Relaxed structures from a DFT study of interstitial H near the interface of Si3N4 on the polar faces of GaN

They can include metastable forms and reference structures, such as a clean host or a free molecule. Learned potentials proposed many of the starting structures, and made any amorphous part.

A periodic cell (Ga75H22N146Si50, charge +1), relaxed in HSE06:
293
Lattice="11.4786 0 0 -0.4415 11.4701 0 -0.2932 -0.2245 23.9293" pbc="T T T"
H 7.241 10.3 0.016
N 10.173 1.228 0.442
N 0.032 6.634 0.535
N 9.183 4.409 0.681
N 6.992 1.967 0.805
N 3.835 2.717 0.832
N 0.759 3.572 0.831
N 6.132 4.986 0.755
N 2.171 8.865 0.822
N 10.541 9.643 0.776
N 4.3 11.09 0.773
N 1.688 0.448 0.862
N 3.059 5.781 0.871
N 8.305 7.362 0.92
N 5.266 8.081 0.891
N 7.417 10.402 1.003
Ga 8.73 2.512 1.252
Ga 10.13 7.836 1.345
Ga 9.222 10.973 1.319
Ga 0.336 1.748 1.402
Ga 5.702 3.187 1.407
Ga 10.946 4.891 1.413
Ga 4.756 6.264 1.414
Ga 1.781 7.026 1.363
Ga 0.827 10.118 1.416
Ga 6.543 0.274 1.45
Ga 3.458 0.928 1.487
Ga 2.583 4.096 1.466
Ga 7.845 5.567 1.454
Ga 3.927 9.334 1.494
Ga 6.999 8.615 1.56
N 0.364 1.735 3.332
N 8.802 2.507 3.265
N 10.969 4.834 3.332
N 1.69 7.099 3.345
N 10.11 7.853 3.305
N 0.819 10.146 3.344
N 9.22 10.941 3.293
N 6.531 0.199 3.398
N 3.463 0.947 3.399
N 5.653 3.262 3.364
N 2.569 4.004 3.403
N 7.876 5.553 3.373
N 4.815 6.32 3.381
N 3.909 9.368 3.408
N 7.003 8.615 3.46
Ga 1.683 0.457 4.028
Ga 10.084 1.236 4
Ga 7.013 2 3.962
Ga 3.903 2.747 4.036
Ga 0.805 3.522 4.006
Ga 9.21 4.273 3.984
Ga 6.104 5.034 4.022
Ga 3.025 5.813 3.984
Ga -0.052 6.604 4.018
Ga 8.352 7.337 4.019
Ga 2.127 8.863 4.026
Ga 10.525 9.65 3.98
Ga 7.453 10.427 4.012
Ga 5.232 8.083 4.061
Ga 4.349 11.154 4.065
N 7.008 1.988 5.927
N 9.215 4.276 5.929
N 3.021 5.807 5.943
N 10.532 9.65 5.93
N 1.688 0.459 5.97
N 10.095 1.225 5.952
N 3.901 2.742 5.975
N 0.808 3.51 5.95
N 6.115 5.034 5.958
N -0.066 6.584 5.958
N 8.344 7.346 5.954
N 5.226 8.098 5.989
N 2.127 8.88 5.964
N 7.455 10.416 5.957
N 4.342 11.162 5.997
Ga 6.562 0.211 6.604
Ga 3.451 0.968 6.635
Ga 0.377 1.736 6.636
Ga 8.762 2.495 6.589
Ga 5.676 3.246 6.596
Ga 2.577 4.026 6.605
Ga 10.978 4.791 6.595
Ga 7.884 5.555 6.567
Ga 4.784 6.301 6.603
Ga 1.712 7.086 6.597
Ga 10.103 7.878 6.604
Ga 7.004 8.625 6.582
Ga 3.895 9.371 6.617
Ga 0.808 10.148 6.634
Ga 9.216 10.912 6.615
N 8.759 2.496 8.536
N 5.667 3.237 8.541
N 10.992 4.791 8.541
N 7.88 5.565 8.5
N 4.788 6.288 8.545
N 1.717 7.088 8.534
N 10.109 7.905 8.549
N 6.997 8.627 8.521
N 6.548 0.194 8.56
N 3.447 0.966 8.58
N 0.389 1.728 8.597
N 2.578 4.019 8.556
N 3.892 9.356 8.551
N 0.816 10.148 8.593
N 9.215 10.909 8.569
Ga 9.205 4.3 9.132
Ga -0.054 6.601 9.142
Ga 8.335 7.354 9.125
Ga 5.235 8.081 9.145
Ga 10.085 1.227 9.199
Ga 6.993 1.979 9.192
Ga 3.898 2.752 9.221
Ga 0.834 3.516 9.245
Ga 6.129 5.017 9.161
Ga 3.014 5.8 9.203
Ga 2.135 8.858 9.227
Ga 7.443 10.396 9.193
Ga 4.321 11.139 9.183
Ga 1.707 0.442 9.288
Ga 10.545 9.678 9.291
N 8.345 7.374 11.037
N 10.063 1.241 11.135
N 9.2 4.337 11.053
N 6.142 4.98 11.108
N 3.006 5.801 11.146
N -0.06 6.632 11.059
N 5.247 8.042 11.079
N 4.281 11.088 11.115
N 6.993 1.959 11.156
N 3.897 2.755 11.172
N 0.83 3.527 11.236
N 2.146 8.83 11.18
N 7.43 10.392 11.159
N 1.718 0.424 11.262
N 10.553 9.74 11.318
Ga 6.477 0.155 11.72
Ga 8.774 2.562 11.7
Ga 10.961 4.865 11.655
Ga 7.872 5.619 11.717
Ga 4.799 6.246 11.709
Ga 10.091 7.893 11.736
Ga 6.999 8.582 11.708
Ga 0.353 1.711 11.847
Ga 5.667 3.214 11.778
Ga 1.674 7.049 11.819
Ga 3.932 9.276 11.752
Ga 3.491 0.96 11.863
Ga 2.606 4.051 11.925
Ga 9.127 10.999 11.868
Ga 0.929 10.102 12.009
H 3.748 1.111 13.446
H 0.213 1.517 13.391
N 6.109 0.005 13.553
N 8.947 2.945 13.551
N 10.798 5.191 13.588
N 8.086 5.766 13.631
N 5.017 6.085 13.604
N 9.994 7.808 13.631
N 6.982 8.268 13.596
N 1.397 7.125 13.741
N 4.057 8.667 13.743
N 2.951 4.269 13.803
N 9.026 -0.006 13.939
N 5.577 3.121 13.874
H -0.014 4.528 14.009
N 1.568 9.808 13.959
H 6.547 3.375 14.093
Si 9.156 4.565 14.079
Si 8.399 7.405 14.15
H 4.265 9.6 14.127
Si 5.494 7.595 14.194
Si -0.221 6.827 14.264
Si 4.554 4.635 14.362
H 0.456 2.652 14.464
Si 2.382 8.33 14.48
H 9.323 10.969 14.487
Si 5.609 1.33 14.585
Si 6.962 11.175 14.623
Si 8.841 1.711 14.714
N 0.558 3.392 15.161
N 7.262 1.368 15.29
Si 2.179 3.903 15.273
Si 0.901 10.592 15.253
N 1.528 0.798 15.513
N 9.209 4.317 15.745
N 10.678 10.642 15.675
N 4.662 0.46 15.906
N 10.105 1.831 15.91
N 3.37 2.735 15.853
N 5.693 7.638 15.906
N 8.467 7.846 15.857
N 6.59 10.167 15.928
N -0.39 6.776 16.014
N 4.704 4.823 16.094
Si 10.617 3.454 16.171
N 2.806 8.035 16.171
Si -0.094 0.799 16.277
Si 3.027 1.172 16.282
H 9.044 5.103 16.358
N 1.951 5.245 16.408
Si 7.037 8.579 16.434
Si 9.805 7.572 16.894
Si 4.378 7.921 16.899
N 1.289 10.021 16.895
Si 5.273 10.858 16.913
Si 4.536 3.333 16.985
H 6.409 2.036 17.063
Si 3.446 5.385 17.205
Si 0.493 5.743 17.152
Si -0.362 10.189 17.292
N 4.247 9.571 17.525
N 11.069 4.206 17.616
Si 2.514 9.157 17.59
N 5.688 2.343 17.722
H 6.806 6.047 17.849
N 2.595 1.347 17.931
N 10.304 8.905 17.933
N -0.142 0.306 18.001
N 9.4 6.425 18.09
N 4.063 6.692 18.103
N 6.847 0.11 18.174
N 3.505 3.996 18.211
N 7.084 8.758 18.151
H 2.03 0.612 18.328
N 0.604 6.739 18.587
H 8.75 2.138 18.654
Si 7.93 5.988 18.797
Si 2.678 2.722 18.938
Si 7.369 10.35 18.872
Si 10.062 3.885 19.048
Si 5.912 1.267 19.148
N 9.648 2.202 19.123
N 8.357 4.422 19.341
N 2.115 8.838 19.329
Si 10.36 0.675 19.405
Si 10.568 6.506 19.371
N 8.977 10.663 19.497
Si 10.11 9.288 19.63
Si 6.503 8.117 19.713
Si 4.276 6.273 19.819
Si 1.605 7.258 19.929
N 4.982 -0.07 19.96
N 1.305 3.026 19.973
N 3.801 2.29 20.141
N 10.931 4.972 20.079
N 5.428 4.9 20.183
N 2.564 5.853 20.27
N 7.5 6.855 20.251
N 9.902 7.767 20.317
N 4.897 7.92 20.27
N 6.641 9.747 20.314
N 6.393 2.475 20.364
Si 7.109 4.041 20.433
N 2.136 0.309 20.509
Si 1.128 4.658 20.604
N -0.024 9.881 20.583
Si 1.72 10.051 20.562
Si 3.77 0.723 20.797
Si 4.895 3.36 20.75
Si 4.788 9.731 20.793
Si 1.126 1.599 21.033
N 10.989 0.929 21.134
H -0.383 10.702 21.082
N 0.7 7.355 21.55
Si 8.695 7.369 21.464
H 0.146 8.208 21.494
N 3.142 9.882 21.668
Si 7.271 10.085 21.907
N 8.37 0.277 22.153
N 7.361 4.298 22.173
N 0.78 4.815 22.32
N 8.212 8.741 22.323
N 4.518 3.629 22.413
N 9.547 6.021 22.361
N 5.539 10.141 22.4
H 7.563 0.821 22.473
N 4.051 0.923 22.484
Si 9.801 1.259 22.482
N 10.114 3.028 22.523
N 1.651 2.252 22.56
H 5.484 6.12 22.559
Si -0.165 6.225 22.633
Si 8.964 4.398 22.832
Si 5.787 4.724 22.931
Si 4.065 10.818 22.945
Si 3.437 2.409 23.035
Si 0.365 3.345 23.033
H 1.933 8.627 23.731
H 10.163 9.389 23.687
H 1.44 0.31 23.778
H 7.961 7.299 23.84
H 5.014 7.909 23.803

A periodic cell (Ga75H22N146Si50, net moment 1 μB), relaxed in HSE06:
293
Lattice="11.4786 0 0 -0.4415 11.4701 0 -0.2932 -0.2245 23.9293" pbc="T T T"
H 7.255 10.386 0.053
N 0.011 6.634 0.533
N 10.013 1.293 0.741
N 9.166 4.399 0.693
N 3.804 2.723 0.821
N 0.753 3.566 0.836
N 6.107 4.987 0.754
N 2.128 8.879 0.834
N 10.478 9.666 0.826
N 4.268 11.095 0.774
N 6.93 1.985 0.862
N 3.033 5.786 0.891
N 8.273 7.368 0.922
N 5.231 8.089 0.898
N 1.62 0.482 1.071
N 7.381 10.415 1.052
Ga 8.67 2.507 1.336
Ga 10.097 7.844 1.343
Ga 5.652 3.2 1.426
Ga 10.927 4.879 1.407
Ga 7.83 5.568 1.441
Ga 4.735 6.268 1.41
Ga 1.751 7.031 1.367
Ga 0.769 10.12 1.427
Ga 9.174 11.02 1.424
Ga 6.505 0.286 1.479
Ga 3.432 0.942 1.48
Ga 0.229 1.775 1.458
Ga 2.55 4.092 1.466
Ga 3.89 9.344 1.497
Ga 6.97 8.625 1.562
N 10.942 4.836 3.339
N 10.085 7.855 3.315
N 6.498 0.204 3.433
N 3.441 0.956 3.411
N 0.332 1.753 3.404
N 8.74 2.531 3.358
N 5.611 3.277 3.388
N 2.541 4.011 3.412
N 7.85 5.562 3.373
N 4.792 6.327 3.385
N 1.664 7.104 3.354
N 3.88 9.373 3.415
N 0.787 10.146 3.372
N 9.182 10.933 3.388
N 6.973 8.62 3.47
Ga 1.655 0.466 4.036
Ga 10.041 1.251 4.034
Ga 6.968 2.011 3.994
Ga 3.869 2.755 4.048
Ga 0.78 3.535 4.027
Ga 9.18 4.288 4.006
Ga 6.081 5.044 4.026
Ga 3.003 5.817 3.98
Ga -0.08 6.605 4.019
Ga 8.324 7.343 4.018
Ga 2.101 8.866 4.033
Ga 10.494 9.647 4.009
Ga 7.416 10.428 4.045
Ga 5.205 8.088 4.062
Ga 4.318 11.159 4.076
N 3.003 5.811 5.947
N 1.669 0.461 5.987
N 10.071 1.232 5.991
N 6.976 1.992 5.961
N 3.877 2.746 5.991
N 0.789 3.52 5.974
N 9.196 4.29 5.956
N 6.096 5.04 5.968
N -0.085 6.588 5.965
N 8.324 7.352 5.961
N 5.205 8.101 5.996
N 2.109 8.882 5.975
N 10.515 9.649 5.959
N 7.426 10.417 5.989
N 4.316 11.165 6.012
Ga 6.535 0.213 6.621
Ga 3.428 0.971 6.645
Ga 0.358 1.741 6.644
Ga 8.738 2.504 6.6
Ga 5.65 3.254 6.607
Ga 2.558 4.033 6.614
Ga 10.96 4.798 6.608
Ga 7.864 5.564 6.576
Ga 4.764 6.305 6.605
Ga 1.693 7.088 6.597
Ga 10.084 7.878 6.613
Ga 6.983 8.626 6.591
Ga 3.875 9.374 6.623
Ga 0.791 10.152 6.644
Ga 9.195 10.914 6.627
N 7.866 5.569 8.51
N 4.777 6.291 8.55
N 1.706 7.089 8.536
N 6.985 8.626 8.531
N 6.532 0.195 8.576
N 3.435 0.968 8.592
N 0.379 1.731 8.61
N 8.744 2.501 8.55
N 5.651 3.242 8.553
N 2.567 4.022 8.566
N 10.982 4.794 8.554
N 10.098 7.904 8.559
N 3.881 9.357 8.557
N 0.806 10.148 8.605
N 9.203 10.908 8.583
Ga 9.193 4.305 9.135
Ga -0.063 6.603 9.147
Ga 8.324 7.355 9.132
Ga 5.224 8.082 9.149
Ga 10.073 1.229 9.201
Ga 6.979 1.982 9.194
Ga 3.886 2.753 9.228
Ga 6.117 5.02 9.165
Ga 3.004 5.803 9.205
Ga 2.126 8.857 9.228
Ga 7.432 10.397 9.198
Ga 4.307 11.14 9.192
Ga 1.696 0.443 9.296
Ga 0.824 3.518 9.251
Ga 10.534 9.679 9.296
N 8.343 7.373 11.044
N 10.058 1.241 11.136
N 9.196 4.341 11.055
N 6.14 4.98 11.112
N 3.005 5.801 11.146
N -0.061 6.632 11.063
N 5.246 8.044 11.081
N 4.275 11.086 11.124
N 6.987 1.958 11.156
N 3.893 2.753 11.177
N 0.828 3.528 11.243
N 2.147 8.825 11.177
N 7.426 10.391 11.162
N 1.713 0.423 11.27
N 10.551 9.739 11.323
Ga 6.475 0.154 11.72
Ga 8.768 2.564 11.69
Ga 10.958 4.865 11.655
Ga 7.869 5.619 11.724
Ga 4.798 6.249 11.709
Ga 10.091 7.892 11.738
Ga 6.999 8.583 11.71
Ga 0.347 1.711 11.849
Ga 5.664 3.212 11.778
Ga 1.675 7.047 11.818
Ga 3.93 9.274 11.758
Ga 3.486 0.958 11.872
Ga 2.607 4.052 11.927
Ga 9.124 10.999 11.871
Ga 0.933 10.096 12.007
H 3.744 1.108 13.449
H 0.197 1.522 13.391
N 8.937 2.949 13.537
N 6.12 0.004 13.553
N 10.803 5.186 13.586
N 8.093 5.765 13.637
N 5.035 6.089 13.597
N 10.006 7.801 13.631
N 6.997 8.27 13.596
N 1.409 7.111 13.739
N 4.076 8.658 13.741
N 2.974 4.275 13.796
N 9.036 -0.014 13.922
N 5.598 3.119 13.867
N 1.607 9.79 13.932
H -0.005 4.524 14.004
H 6.57 3.37 14.074
Si 9.162 4.561 14.079
H 4.274 9.591 14.13
Si 8.412 7.405 14.154
Si 5.513 7.595 14.195
Si -0.209 6.821 14.263
H 0.492 2.66 14.444
Si 4.578 4.636 14.352
Si 2.403 8.312 14.477
H 9.342 10.965 14.466
Si 5.633 1.33 14.589
Si 6.976 11.167 14.62
Si 8.857 1.707 14.691
N 0.591 3.394 15.147
Si 0.942 10.579 15.22
N 7.286 1.363 15.284
Si 2.21 3.908 15.27
N 1.57 0.788 15.459
N 10.714 10.624 15.603
N 9.226 4.303 15.742
N 10.144 1.827 15.845
N 3.407 2.74 15.835
N 4.686 0.462 15.899
N 5.71 7.639 15.903
N 8.482 7.841 15.858
N 6.609 10.164 15.926
N -0.37 6.771 16.008
N 4.739 4.831 16.077
Si -0.061 0.786 16.201
Si 10.647 3.446 16.155
N 2.825 8.021 16.166
Si 3.052 1.176 16.256
H 9.077 5.093 16.355
N 1.984 5.245 16.406
Si 7.053 8.577 16.441
Si 9.825 7.565 16.891
Si 4.397 7.923 16.9
N 1.307 10.01 16.862
Si 5.292 10.859 16.919
Si 4.582 3.338 16.965
H 6.455 2.033 17.063
Si 0.52 5.74 17.147
Si 3.484 5.389 17.197
Si -0.353 10.184 17.238
N 4.255 9.572 17.51
N -0.38 4.214 17.589
Si 2.524 9.154 17.584
N 5.729 2.351 17.709
H 6.831 6.038 17.829
N -0.122 0.308 17.9
N 2.601 1.359 17.893
N 10.327 8.903 17.908
N 9.421 6.417 18.085
N 4.095 6.692 18.101
N 6.843 0.107 18.175
N 3.562 4.001 18.192
N 7.087 8.758 18.152
H 2.038 0.628 18.3
H 8.736 2.182 18.419
N 0.622 6.734 18.583
Si 7.946 5.984 18.789
N 9.614 2.216 18.924
Si 2.748 2.721 18.911
Si 7.382 10.355 18.876
Si 10.066 3.885 19.005
Si 5.9 1.275 19.157
Si 10.365 0.722 19.271
N 8.377 4.429 19.342
N 2.129 8.836 19.321
Si 10.588 6.495 19.374
N 9.001 10.681 19.419
Si 10.124 9.301 19.61
Si 6.529 8.114 19.718
Si 4.302 6.267 19.823
Si 1.622 7.258 19.926
N 5.02 -0.111 19.97
N 3.927 2.229 20.044
N 1.424 3.06 19.958
N 10.959 4.944 20.056
N 5.452 4.886 20.183
N 7.516 6.84 20.239
N 2.591 5.864 20.27
N 9.912 7.77 20.306
N 4.922 7.914 20.274
N 6.688 9.732 20.333
N 6.445 2.46 20.372
Si 7.142 4.03 20.439
N 2.18 0.311 20.466
Si 1.165 4.655 20.604
N -0.016 9.902 20.564
Si 1.731 10.057 20.553
Si 4.936 3.337 20.748
Si 3.806 0.694 20.787
Si 4.815 9.717 20.808
N 11.018 1.033 20.853
Si 1.145 1.605 20.951
H -0.358 10.784 20.97
N 0.702 7.338 21.541
Si 8.714 7.324 21.462
H 0.145 8.191 21.494
N 3.153 9.874 21.667
Si 7.306 10.034 21.944
N 8.494 0.159 22.209
N 7.374 4.272 22.181
N 0.79 4.789 22.319
N 9.564 5.956 22.339
H 7.718 0.804 22.369
N 4.508 3.611 22.395
N 8.206 8.66 22.352
N 5.553 10.122 22.416
N 4.076 0.922 22.47
Si 10.016 1.062 22.488
N 1.66 2.23 22.519
H 5.496 6.097 22.547
N 10.161 2.922 22.568
Si -0.162 6.194 22.628
Si 8.988 4.31 22.843
Si 5.788 4.7 22.926
Si 4.071 10.813 22.945
H 11.118 0.206 23.02
Si 3.414 2.389 23.021
Si 0.372 3.301 23.029
H 1.888 8.647 23.743
H 10.095 9.456 23.737
H 7.935 7.329 23.842
H 4.986 7.924 23.81

A periodic cell (Ga75H22N146Si50, charge -1), relaxed in HSE06:
293
Lattice="11.4786 0 0 -0.4415 11.4701 0 -0.2932 -0.2245 23.9293" pbc="T T T"
H 7.276 10.404 0.063
N 0.012 6.627 0.536
N 10.03 1.291 0.701
N 9.167 4.398 0.701
N 3.807 2.717 0.828
N 0.76 3.555 0.836
N 6.107 4.982 0.76
N 10.491 9.661 0.845
N 4.274 11.093 0.783
N 1.642 0.457 0.945
N 6.94 1.984 0.876
N 3.033 5.783 0.903
N 8.281 7.365 0.933
N 5.237 8.086 0.908
N 2.13 8.871 0.856
N 7.388 10.419 1.063
Ga 8.684 2.503 1.334
Ga 10.111 7.848 1.35
Ga 0.326 1.69 1.42
Ga 5.643 3.186 1.427
Ga 10.938 4.859 1.408
Ga 7.831 5.565 1.446
Ga 4.735 6.266 1.414
Ga 1.753 7.036 1.37
Ga 0.799 10.197 1.422
Ga 9.191 11.011 1.422
Ga 6.494 0.284 1.479
Ga 3.346 0.913 1.468
Ga 2.552 4.081 1.464
Ga 3.887 9.347 1.503
Ga 6.976 8.627 1.563
N 10.945 4.834 3.342
N 10.085 7.849 3.324
N 6.504 0.2 3.438
N 3.457 0.956 3.426
N 0.327 1.755 3.401
N 8.747 2.525 3.355
N 5.616 3.276 3.394
N 2.545 4.006 3.417
N 7.852 5.559 3.379
N 4.796 6.324 3.392
N 1.669 7.095 3.363
N 3.885 9.37 3.425
N 0.788 10.125 3.399
N 9.19 10.935 3.388
N 6.978 8.619 3.475
Ga 1.658 0.46 3.996
Ga 10.057 1.252 4.029
Ga 6.972 2.007 3.985
Ga 3.872 2.743 4.045
Ga 0.78 3.521 4.017
Ga 9.186 4.284 4.001
Ga 6.083 5.04 4.026
Ga 3.004 5.81 3.976
Ga -0.076 6.601 4.018
Ga 8.329 7.341 4.017
Ga 2.099 8.865 4.033
Ga 10.507 9.644 4.007
Ga 7.423 10.429 4.04
Ga 5.208 8.089 4.062
Ga 4.317 11.162 4.074
N 1.671 0.459 5.979
N 10.072 1.229 5.995
N 6.98 1.99 5.961
N 3.881 2.747 5.997
N 0.792 3.519 5.976
N 9.199 4.287 5.957
N 6.099 5.038 5.972
N 3.007 5.808 5.951
N -0.083 6.585 5.971
N 8.326 7.349 5.965
N 5.21 8.098 6
N 2.115 8.876 5.985
N 10.513 9.646 5.966
N 7.43 10.415 5.991
N 4.322 11.161 6.019
Ga 6.537 0.211 6.616
Ga 3.427 0.968 6.633
Ga 0.364 1.736 6.633
Ga 8.741 2.501 6.596
Ga 5.652 3.25 6.603
Ga 2.56 4.03 6.608
Ga 10.964 4.795 6.603
Ga 7.867 5.561 6.573
Ga 4.767 6.303 6.602
Ga 1.696 7.085 6.595
Ga 10.087 7.876 6.611
Ga 6.987 8.624 6.587
Ga 3.878 9.372 6.621
Ga 0.794 10.153 6.631
Ga 9.198 10.913 6.624
N 7.868 5.569 8.511
N 1.707 7.087 8.539
N 6.987 8.626 8.532
N 6.535 0.194 8.577
N 3.436 0.966 8.59
N 0.381 1.73 8.608
N 8.746 2.501 8.551
N 5.654 3.241 8.554
N 2.568 4.021 8.568
N 10.983 4.793 8.556
N 4.778 6.29 8.552
N 10.099 7.902 8.562
N 3.884 9.356 8.56
N 0.808 10.147 8.603
N 9.204 10.908 8.586
Ga 9.195 4.305 9.132
Ga -0.062 6.601 9.145
Ga 8.325 7.354 9.13
Ga 5.226 8.082 9.146
Ga 10.076 1.229 9.196
Ga 6.981 1.981 9.191
Ga 3.887 2.751 9.222
Ga 0.826 3.516 9.246
Ga 6.118 5.019 9.163
Ga 3.005 5.802 9.202
Ga 2.126 8.857 9.223
Ga 7.433 10.397 9.195
Ga 4.308 11.14 9.187
Ga 1.697 0.442 9.289
Ga 10.537 9.678 9.291
N 8.344 7.374 11.044
N 10.059 1.242 11.135
N 9.197 4.343 11.054
N 6.141 4.981 11.112
N 3.006 5.802 11.146
N -0.06 6.633 11.064
N 5.247 8.045 11.081
N 4.276 11.087 11.122
N 6.988 1.959 11.155
N 3.893 2.753 11.175
N 0.829 3.529 11.242
N 2.147 8.825 11.176
N 7.427 10.391 11.163
N 1.713 0.424 11.267
N 10.552 9.739 11.323
Ga 6.475 0.155 11.719
Ga 8.768 2.565 11.687
Ga 10.959 4.865 11.654
Ga 7.87 5.62 11.723
Ga 4.799 6.25 11.706
Ga 10.091 7.893 11.737
Ga 7 8.584 11.709
Ga 0.348 1.711 11.846
Ga 5.664 3.213 11.774
Ga 1.675 7.048 11.817
Ga 3.93 9.275 11.754
Ga 3.486 0.959 11.868
Ga 2.608 4.053 11.924
Ga 9.125 10.999 11.868
Ga 0.933 10.097 12.005
H 3.737 1.108 13.445
H 0.199 1.525 13.388
N 8.936 2.952 13.533
N 6.121 0.009 13.553
N 10.803 5.188 13.586
N 8.093 5.768 13.637
N 5.036 6.093 13.595
N 10.004 7.803 13.631
N 6.997 8.272 13.596
N 1.407 7.114 13.739
N 4.074 8.661 13.74
N 2.972 4.281 13.793
N 9.036 -0.012 13.921
N 5.596 3.122 13.865
N 1.606 9.793 13.932
H -0.006 4.527 14.005
H 6.569 3.374 14.071
Si 9.162 4.563 14.077
H 4.272 9.594 14.129
Si 8.41 7.408 14.156
Si 5.512 7.599 14.195
Si 4.576 4.641 14.349
Si -0.211 6.824 14.265
H 0.495 2.662 14.446
Si 2.401 8.315 14.478
H 9.343 10.969 14.465
Si 5.635 1.334 14.591
Si 6.976 11.171 14.621
Si 8.858 1.71 14.688
N 0.592 3.399 15.146
Si 0.939 10.58 15.221
N 7.289 1.368 15.281
Si 2.209 3.914 15.27
N 1.569 0.789 15.456
N 10.712 10.626 15.6
N 9.225 4.304 15.74
N 10.147 1.831 15.837
N 3.407 2.745 15.83
N 4.686 0.467 15.897
N 5.708 7.646 15.902
N 8.479 7.845 15.86
N 6.608 10.17 15.927
N -0.373 6.775 16.009
N 4.737 4.837 16.071
Si -0.064 0.786 16.204
Si 10.647 3.449 16.156
N 2.822 8.024 16.165
Si 3.05 1.181 16.252
H 9.074 5.093 16.354
N 1.982 5.25 16.406
Si 7.051 8.583 16.446
Si 9.823 7.57 16.897
Si 4.394 7.928 16.901
N 1.302 10.009 16.861
Si 5.291 10.865 16.925
Si 4.584 3.343 16.96
H 6.465 2.043 17.07
Si 3.483 5.393 17.197
Si 0.518 5.745 17.151
Si -0.359 10.189 17.241
N 4.249 9.578 17.506
N -0.382 4.22 17.587
Si 2.518 9.158 17.589
N 5.732 2.361 17.705
H 6.834 6.04 17.827
N -0.128 0.312 17.896
N 2.6 1.365 17.886
N 10.322 8.908 17.91
N 9.419 6.421 18.088
N 4.095 6.695 18.099
N 6.83 0.115 18.179
N 3.566 4.005 18.186
N 7.08 8.766 18.155
H 2.044 0.634 18.303
H 8.719 2.185 18.434
N 0.62 6.74 18.584
Si 7.943 5.987 18.793
N 9.614 2.222 18.907
Si 2.759 2.723 18.91
Si 7.374 10.367 18.885
Si 10.063 3.888 19.006
Si 5.872 1.286 19.165
Si 10.372 0.737 19.287
N 8.376 4.434 19.346
N 2.122 8.843 19.322
Si 10.586 6.5 19.381
N 8.996 10.692 19.417
Si 10.116 9.312 19.616
Si 6.525 8.121 19.724
Si 4.301 6.268 19.825
Si 1.619 7.265 19.931
N 5.014 -0.121 19.971
N 3.967 2.212 20.011
N 1.447 3.072 19.952
N 10.961 4.945 20.052
N 5.45 4.884 20.182
N 7.511 6.844 20.239
N 2.59 5.872 20.269
N 9.903 7.777 20.308
N 4.917 7.914 20.273
N 6.682 9.736 20.338
N 6.455 2.461 20.378
Si 7.145 4.031 20.447
N 2.183 0.321 20.457
Si 1.168 4.656 20.607
N -0.025 9.916 20.562
Si 1.72 10.069 20.558
Si 3.806 0.689 20.792
N 11.027 1.051 20.843
Si 4.941 3.335 20.755
Si 4.799 9.715 20.816
Si 1.139 1.612 20.949
H -0.367 10.807 20.961
N 0.695 7.341 21.537
Si 8.708 7.326 21.468
H 0.142 8.197 21.496
N 3.138 9.874 21.669
Si 7.282 10.03 21.958
N 8.446 0.159 22.229
N 7.374 4.274 22.188
H 7.663 0.812 22.288
N 0.782 4.793 22.317
N 9.56 5.958 22.339
N 4.504 3.606 22.395
N 8.184 8.655 22.356
N 5.531 10.107 22.419
N 4.083 0.924 22.467
N 1.67 2.259 22.495
Si 9.96 1.035 22.624
N 10.156 2.918 22.584
H 5.49 6.089 22.552
Si -0.166 6.196 22.635
Si 8.992 4.306 22.851
Si 5.784 4.694 22.934
H 11.035 0.076 22.952
Si 3.402 2.379 23.033
Si 0.375 3.298 23.031
Si 4.052 10.81 22.959
H 4.988 7.926 23.82
H 1.888 8.658 23.765
H 10.129 9.469 23.756
H 7.942 7.324 23.853
